Relaxed structures from a DFT study of Co(iPr-dad) adsorbed on Co/Si-terminated CoSi2(110)

They can include metastable forms and reference structures, such as a clean host or a free molecule. Learned potentials proposed many of the starting structures, and made any amorphous part.

A slab (C8Co41H16N2Si80), relaxed in rev-vdW-DF2 with the first 72 atoms held:
147
Lattice="13.1029 0 0 -4.3676 12.3535 0 0 0 25" pbc="T T F"
Co 0 0 6
Co 6.551 0 6
Si 2.184 0.772 6
Si 8.735 0.772 6
Si 0 2.316 6
Si 6.551 2.316 6
Co 2.184 3.088 6
Co 8.735 3.088 6
Si 4.368 3.861 6
Si 10.919 3.861 6
Si 2.184 5.405 6
Si 8.735 5.405 6
Co -2.184 6.177 6
Co 4.368 6.177 6
Si 0 6.949 6
Si 6.551 6.949 6
Si -2.184 8.493 6
Si 4.368 8.493 6
Co 0 9.265 6
Co 6.552 9.265 6
Si 2.184 10.037 6
Si 8.735 10.037 6
Si 0 11.581 6
Si 6.551 11.581 6
Co 3.276 0 7.891
Co 9.827 0 7.891
Si 5.46 0.772 7.891
Si 12.011 0.772 7.891
Si 3.276 2.316 7.891
Si 9.827 2.316 7.891
Co -1.092 3.088 7.891
Co 5.459 3.088 7.891
Si 1.092 3.861 7.891
Si 7.643 3.861 7.891
Si -1.092 5.405 7.891
Si 5.46 5.405 7.891
Co 1.092 6.177 7.891
Co 7.643 6.177 7.891
Si 3.276 6.949 7.891
Si 9.827 6.949 7.891
Si 1.092 8.493 7.891
Si 7.643 8.493 7.891
Co -3.276 9.265 7.891
Co 3.276 9.265 7.891
Si -1.092 10.037 7.891
Si 5.46 10.037 7.891
Si -3.276 11.581 7.891
Si 3.276 11.581 7.891
Co 0 0 9.783
Co 6.551 0 9.783
Si 2.184 0.772 9.783
Si 8.735 0.772 9.783
Si 0 2.316 9.783
Si 6.551 2.316 9.783
Co 2.184 3.088 9.783
Co 8.735 3.088 9.783
Si 4.368 3.861 9.783
Si 10.919 3.861 9.783
Si 2.184 5.405 9.783
Si 8.735 5.405 9.783
Co -2.184 6.177 9.783
Co 4.368 6.177 9.783
Si 0 6.949 9.783
Si 6.551 6.949 9.783
Si -2.184 8.493 9.783
Si 4.368 8.493 9.783
Co 0 9.265 9.783
Co 6.552 9.265 9.783
Si 2.184 10.037 9.783
Si 8.735 10.037 9.783
Si 0 11.581 9.783
Si 6.551 11.581 9.783
Co 9.854 -0.001 11.621
Co 11.987 3.118 11.609
Co 1.076 6.157 11.628
Si 9.855 6.939 11.639
Si 7.614 8.531 11.64
Co 3.286 9.268 11.617
Co -1.076 12.327 11.6
Si 5.484 0.751 11.703
Si 12.019 0.805 11.678
Si 3.243 2.289 11.699
Si 9.811 2.321 11.704
Co 5.438 3.083 11.668
Si 1.082 3.836 11.695
Si 7.633 3.848 11.688
Si -1.106 5.424 11.707
Si 5.432 5.394 11.684
Co 7.658 6.203 11.688
Si 3.265 6.942 11.686
Si 1.117 8.472 11.658
Si -1.066 10.003 11.733
Si 5.458 10.055 11.679
Si -3.272 11.605 11.73
Si 3.29 11.595 11.7
Co 9.8 9.265 11.862
Co 0.077 0.265 13.542
Si 6.545 2.289 13.519
Si 4.248 3.83 13.527
Si 8.78 5.291 13.523
Co 4.28 6.133 13.547
Co -2.203 6.228 13.532
Si 6.365 7.001 13.451
Co 0.207 9.261 13.523
Co 6.567 9.314 13.485
Si 0.035 11.604 13.503
Si 2.357 0.662 13.596
Si 8.817 0.714 13.568
Si -0.201 2.524 13.647
Co 2.072 2.955 13.581
Co 8.707 3.042 13.571
Si 10.912 3.888 13.569
Si 2.092 5.335 13.567
Si 0.025 6.947 13.568
Si 4.361 8.505 13.569
Si 2.357 10.017 13.6
Si 6.61 11.675 13.588
Co 2.226 12.337 13.589
Co 8.592 7.571 13.678
Si -2.101 8.537 13.684
Si 8.691 10.244 13.687
N -2.24 9.486 15.163
C 9.519 9.95 15.479
N 8.402 7.809 15.622
H 7.308 6.045 15.739
H -0.234 9.362 15.657
H -3.564 10.897 16.041
C 8.742 8.912 16.202
C -1.199 9.472 16.215
H -1.061 11.647 16.305
C 7.748 6.754 16.459
H 9.616 5.646 16.622
H -1.356 7.33 16.587
H 5.911 7.896 16.712
C -1.117 10.785 16.986
C -1.308 8.271 17.155
C 8.799 6 17.269
C 6.607 7.296 17.317
H 8.477 9.079 17.255
H -0.218 10.785 17.62
H -1.988 10.918 17.648
H 8.337 5.124 17.747
H 6.047 6.448 17.738
H -0.435 8.23 17.825
H -2.21 8.347 17.782
H 9.227 6.639 18.056
H 6.963 7.908 18.159

A slab (C8Co41H16N2Si80), relaxed in rev-vdW-DF2 with the first 72 atoms held:
147
Lattice="13.1029 0 0 -4.3676 12.3535 0 0 0 25" pbc="T T F"
Co 0 0 6
Co 6.551 0 6
Si 2.184 0.772 6
Si 8.735 0.772 6
Si 0 2.316 6
Si 6.551 2.316 6
Co 2.184 3.088 6
Co 8.735 3.088 6
Si 4.368 3.861 6
Si 10.919 3.861 6
Si 2.184 5.405 6
Si 8.735 5.405 6
Co -2.184 6.177 6
Co 4.368 6.177 6
Si 0 6.949 6
Si 6.551 6.949 6
Si -2.184 8.493 6
Si 4.368 8.493 6
Co 0 9.265 6
Co 6.552 9.265 6
Si 2.184 10.037 6
Si 8.735 10.037 6
Si 0 11.581 6
Si 6.551 11.581 6
Co 3.276 0 7.891
Co 9.827 0 7.891
Si 5.46 0.772 7.891
Si 12.011 0.772 7.891
Si 3.276 2.316 7.891
Si 9.827 2.316 7.891
Co -1.092 3.088 7.891
Co 5.459 3.088 7.891
Si 1.092 3.861 7.891
Si 7.643 3.861 7.891
Si -1.092 5.405 7.891
Si 5.46 5.405 7.891
Co 1.092 6.177 7.891
Co 7.643 6.177 7.891
Si 3.276 6.949 7.891
Si 9.827 6.949 7.891
Si 1.092 8.493 7.891
Si 7.643 8.493 7.891
Co -3.276 9.265 7.891
Co 3.276 9.265 7.891
Si -1.092 10.037 7.891
Si 5.46 10.037 7.891
Si -3.276 11.581 7.891
Si 3.276 11.581 7.891
Co 0 0 9.783
Co 6.551 0 9.783
Si 2.184 0.772 9.783
Si 8.735 0.772 9.783
Si 0 2.316 9.783
Si 6.551 2.316 9.783
Co 2.184 3.088 9.783
Co 8.735 3.088 9.783
Si 4.368 3.861 9.783
Si 10.919 3.861 9.783
Si 2.184 5.405 9.783
Si 8.735 5.405 9.783
Co -2.184 6.177 9.783
Co 4.368 6.177 9.783
Si 0 6.949 9.783
Si 6.551 6.949 9.783
Si -2.184 8.493 9.783
Si 4.368 8.493 9.783
Co 0 9.265 9.783
Co 6.552 9.265 9.783
Si 2.184 10.037 9.783
Si 8.735 10.037 9.783
Si 0 11.581 9.783
Si 6.551 11.581 9.783
Co 3.271 0.003 11.611
Co 5.456 3.092 11.611
Si 1.144 3.824 11.635
Co 7.668 6.179 11.605
Co 9.833 9.242 11.605
Co 9.838 0.014 11.672
Si 5.468 0.766 11.701
Si 12.024 0.783 11.684
Si 3.284 2.31 11.688
Si 9.821 2.337 11.694
Si 7.643 3.846 11.685
Si 5.469 5.415 11.691
Si -1.207 5.486 11.744
Si 3.269 6.933 11.684
Si 1.07 8.492 11.694
Si 7.634 8.5 11.703
Co 3.266 9.251 11.673
Si -1.079 10.043 11.685
Si 5.472 10.029 11.699
Si -3.283 11.569 11.691
Si 3.263 11.59 11.7
Co -1.07 3.182 11.753
Co 1.011 6.125 11.754
Si 9.85 6.933 11.771
Si 8.704 0.787 13.523
Si 0.059 2.209 13.498
Co 2.191 3.083 13.523
Si 2.305 5.384 13.498
Si 8.63 5.398 13.535
Si 4.404 8.48 13.518
Si -2.213 8.595 13.537
Si 2.159 10.062 13.523
Si 6.575 11.552 13.518
Co 6.54 0.008 13.581
Si 2.236 0.722 13.561
Si 6.494 2.356 13.554
Co 8.706 3.08 13.575
Si 4.432 3.827 13.561
Si 10.818 3.876 13.584
Co 4.399 6.185 13.562
Si 6.615 6.905 13.564
Si -0.049 7.039 13.584
Co -0.002 9.296 13.575
Co 6.567 9.254 13.579
Si 8.798 9.992 13.565
Si -0.056 11.623 13.554
Co 8.738 12.321 13.562
Co 0.015 4.622 13.82
Co 10.874 6.208 13.805
H 1.879 3.299 15.448
H 8.957 7.556 15.359
N 0.178 4.509 15.733
N 10.639 6.374 15.713
C 9.484 7.184 16.248
C 1.312 3.705 16.319
H 0.109 1.902 16.489
H 2.623 5.433 16.476
H 8.218 5.421 16.469
H -2.394 8.976 16.474
C -0.569 5.039 16.678
C -1.731 5.86 16.676
C 8.505 6.316 17.04
C 9.964 8.399 17.043
C 0.813 2.493 17.097
C 2.295 4.58 17.09
H 7.591 6.898 17.236
H 9.105 9.059 17.238
H 1.668 1.849 17.349
H 3.183 3.984 17.347
H -0.259 4.821 17.706
H -2.046 6.085 17.701
H 0.31 2.777 18.033
H 1.861 4.969 18.023
H 8.92 5.998 18.008
H -2.7 8.116 18.012

A slab (C8Co41H16N2Si80), relaxed in rev-vdW-DF2 with the first 72 atoms held:
147
Lattice="13.1029 0 0 -4.3676 12.3535 0 0 0 25" pbc="T T F"
Co 0 0 6
Co 6.551 0 6
Si 2.184 0.772 6
Si 8.735 0.772 6
Si 0 2.316 6
Si 6.551 2.316 6
Co 2.184 3.088 6
Co 8.735 3.088 6
Si 4.368 3.861 6
Si 10.919 3.861 6
Si 2.184 5.405 6
Si 8.735 5.405 6
Co -2.184 6.177 6
Co 4.368 6.177 6
Si 0 6.949 6
Si 6.551 6.949 6
Si -2.184 8.493 6
Si 4.368 8.493 6
Co 0 9.265 6
Co 6.552 9.265 6
Si 2.184 10.037 6
Si 8.735 10.037 6
Si 0 11.581 6
Si 6.551 11.581 6
Co 3.276 0 7.891
Co 9.827 0 7.891
Si 5.46 0.772 7.891
Si 12.011 0.772 7.891
Si 3.276 2.316 7.891
Si 9.827 2.316 7.891
Co -1.092 3.088 7.891
Co 5.459 3.088 7.891
Si 1.092 3.861 7.891
Si 7.643 3.861 7.891
Si -1.092 5.405 7.891
Si 5.46 5.405 7.891
Co 1.092 6.177 7.891
Co 7.643 6.177 7.891
Si 3.276 6.949 7.891
Si 9.827 6.949 7.891
Si 1.092 8.493 7.891
Si 7.643 8.493 7.891
Co -3.276 9.265 7.891
Co 3.276 9.265 7.891
Si -1.092 10.037 7.891
Si 5.46 10.037 7.891
Si -3.276 11.581 7.891
Si 3.276 11.581 7.891
Co 0 0 9.783
Co 6.551 0 9.783
Si 2.184 0.772 9.783
Si 8.735 0.772 9.783
Si 0 2.316 9.783
Si 6.551 2.316 9.783
Co 2.184 3.088 9.783
Co 8.735 3.088 9.783
Si 4.368 3.861 9.783
Si 10.919 3.861 9.783
Si 2.184 5.405 9.783
Si 8.735 5.405 9.783
Co -2.184 6.177 9.783
Co 4.368 6.177 9.783
Si 0 6.949 9.783
Si 6.551 6.949 9.783
Si -2.184 8.493 9.783
Si 4.368 8.493 9.783
Co 0 9.265 9.783
Co 6.552 9.265 9.783
Si 2.184 10.037 9.783
Si 8.735 10.037 9.783
Si 0 11.581 9.783
Si 6.551 11.581 9.783
Co 9.821 0.001 11.61
Si 5.504 0.728 11.621
Co -1.071 3.099 11.604
Co 1.096 6.156 11.636
Co 7.656 6.176 11.63
Co 3.264 9.265 11.601
Si 11.995 0.777 11.66
Si 9.84 2.325 11.693
Si 3.225 2.359 11.681
Si 1.126 3.841 11.734
Si 7.667 3.872 11.69
Si -1.103 5.411 11.71
Si 5.46 5.421 11.704
Si 9.849 6.925 11.712
Si 3.272 6.954 11.68
Si 1.078 8.486 11.703
Si 7.625 8.498 11.703
Co -3.271 9.253 11.662
Si -1.085 10.029 11.699
Si 5.462 10.024 11.698
Si -3.313 11.56 11.67
Si 3.293 11.567 11.671
Co 3.243 0.047 11.811
Co 5.434 3.091 11.768
Si 6.745 2.243 13.444
Si -0.071 2.322 13.522
Si 2.181 5.401 13.547
Co 4.383 6.303 13.53
Si 6.613 6.937 13.537
Si -2.18 8.469 13.531
Si 8.691 10.029 13.523
Si 0.095 11.484 13.513
Co 2.235 12.31 13.506
Co 8.635 12.312 13.512
Si 8.811 0.733 13.585
Co 4.526 1.542 13.596
Co 2.233 3.048 13.639
Co 8.802 3.11 13.568
Si 11.018 3.821 13.577
Si 8.722 5.427 13.554
Co -2.174 6.158 13.597
Si 0.044 6.89 13.564
Si 4.284 8.605 13.572
Co -0.002 9.223 13.588
Co 6.517 9.244 13.589
Si 2.232 9.988 13.573
Si 6.451 11.576 13.56
Si 1.969 0.756 13.664
Si 4.339 4.031 13.775
N 2.439 1.682 15.21
C 3.816 1.354 15.466
N 4.803 3.671 15.471
C 4.886 2.284 15.596
H 4.328 6.259 15.741
H 6.475 4.911 15.84
H 3.987 0.385 15.954
H 0.522 1.819 15.99
H 5.776 1.875 16.091
C 1.542 1.764 16.412
C 5.567 4.568 16.375
H 1.709 3.924 16.55
C 4.702 5.787 16.676
H -2.889 11.954 16.663
C 1.814 3.039 17.196
H 5.283 6.555 17.207
C 1.632 0.506 17.271
H 3.819 5.51 17.272
H 6.772 3.105 17.484
H 2.832 3.035 17.616
C 6.017 3.884 17.663
H 2.601 0.427 17.788
H 0.847 0.534 18.042
H 1.101 3.126 18.029
H 5.167 3.436 18.202
H 6.477 4.636 18.319

A slab (C8Co41H16N2Si80), relaxed in rev-vdW-DF2 with the first 72 atoms held:
147
Lattice="13.1029 0 0 -4.3676 12.3535 0 0 0 25" pbc="T T F"
Co 0 0 6
Co 6.551 0 6
Si 2.184 0.772 6
Si 8.735 0.772 6
Si 0 2.316 6
Si 6.551 2.316 6
Co 2.184 3.088 6
Co 8.735 3.088 6
Si 4.368 3.861 6
Si 10.919 3.861 6
Si 2.184 5.405 6
Si 8.735 5.405 6
Co -2.184 6.177 6
Co 4.368 6.177 6
Si 0 6.949 6
Si 6.551 6.949 6
Si -2.184 8.493 6
Si 4.368 8.493 6
Co 0 9.265 6
Co 6.552 9.265 6
Si 2.184 10.037 6
Si 8.735 10.037 6
Si 0 11.581 6
Si 6.551 11.581 6
Co 3.276 0 7.891
Co 9.827 0 7.891
Si 5.46 0.772 7.891
Si 12.011 0.772 7.891
Si 3.276 2.316 7.891
Si 9.827 2.316 7.891
Co -1.092 3.088 7.891
Co 5.459 3.088 7.891
Si 1.092 3.861 7.891
Si 7.643 3.861 7.891
Si -1.092 5.405 7.891
Si 5.46 5.405 7.891
Co 1.092 6.177 7.891
Co 7.643 6.177 7.891
Si 3.276 6.949 7.891
Si 9.827 6.949 7.891
Si 1.092 8.493 7.891
Si 7.643 8.493 7.891
Co -3.276 9.265 7.891
Co 3.276 9.265 7.891
Si -1.092 10.037 7.891
Si 5.46 10.037 7.891
Si -3.276 11.581 7.891
Si 3.276 11.581 7.891
Co 0 0 9.783
Co 6.551 0 9.783
Si 2.184 0.772 9.783
Si 8.735 0.772 9.783
Si 0 2.316 9.783
Si 6.551 2.316 9.783
Co 2.184 3.088 9.783
Co 8.735 3.088 9.783
Si 4.368 3.861 9.783
Si 10.919 3.861 9.783
Si 2.184 5.405 9.783
Si 8.735 5.405 9.783
Co -2.184 6.177 9.783
Co 4.368 6.177 9.783
Si 0 6.949 9.783
Si 6.551 6.949 9.783
Si -2.184 8.493 9.783
Si 4.368 8.493 9.783
Co 0 9.265 9.783
Co 6.552 9.265 9.783
Si 2.184 10.037 9.783
Si 8.735 10.037 9.783
Si 0 11.581 9.783
Si 6.551 11.581 9.783
Si 9.779 2.351 11.637
Co 5.469 3.09 11.609
Co 1.081 6.185 11.627
Co 7.646 6.167 11.609
Co -3.271 9.273 11.616
Co 3.264 9.273 11.627
Co -1.098 12.347 11.616
Si 12.105 0.706 11.724
Si 5.46 0.766 11.694
Si 3.296 2.309 11.658
Si 1.121 3.888 11.681
Si 7.635 3.867 11.681
Si -1.092 5.413 11.695
Si 5.446 5.414 11.697
Si 3.283 6.944 11.707
Si 9.832 6.951 11.694
Si 1.071 8.508 11.716
Si 7.657 8.477 11.658
Si -1.077 10.027 11.716
Si 5.443 10.001 11.681
Si -3.273 11.58 11.728
Si 3.268 11.579 11.695
Co 9.894 0.032 11.808
Co 12.003 3.015 11.808
Si 8.565 0.885 13.443
Si 10.755 3.984 13.443
Si 0.247 2.296 13.524
Co 8.699 3.114 13.536
Co 2.326 3.153 13.505
Co 6.537 9.111 13.505
Si 6.652 11.355 13.525
Si 2.303 0.797 13.583
Si 6.473 2.342 13.583
Si 4.511 3.858 13.577
Si 2.153 5.457 13.555
Si 8.685 5.47 13.583
Co -2.179 6.233 13.562
Co 4.373 6.173 13.589
Si 6.601 6.815 13.577
Si 0.04 6.935 13.563
Si 4.308 8.505 13.555
Si -2.232 8.56 13.576
Co -0.008 9.272 13.599
Si 8.752 9.917 13.583
Si 2.211 10.005 13.564
Si -0.079 11.605 13.576
Co 2.133 12.33 13.562
Co -4.298 12.304 13.684
Co 10.945 1.527 13.789
N -0.618 2.208 15.127
N 6.448 12.202 15.127
H -0.653 4.255 15.436
H 4.504 11.564 15.44
C -0.112 0.932 15.581
C 7.82 12.15 15.581
C -0.57 3.364 16.087
H 1.617 3.363 16.108
H 6.096 9.71 16.101
C 5.376 11.776 16.089
H 0.816 0.934 16.16
H 8.126 11.274 16.161
H 9.083 1.444 16.535
H 10.405 3.324 16.524
C 0.773 3.447 16.812
C 5.738 10.477 16.809
C 9.362 0.522 17.065
C 11.365 3.366 17.058
H 0.852 4.425 17.31
H 4.84 10.078 17.304
H 0.872 2.668 17.584
H 6.506 10.636 17.582
H 8.5 0.196 17.666
H 11.387 4.292 17.654
H 10.19 0.742 17.754
H 11.426 2.516 17.753
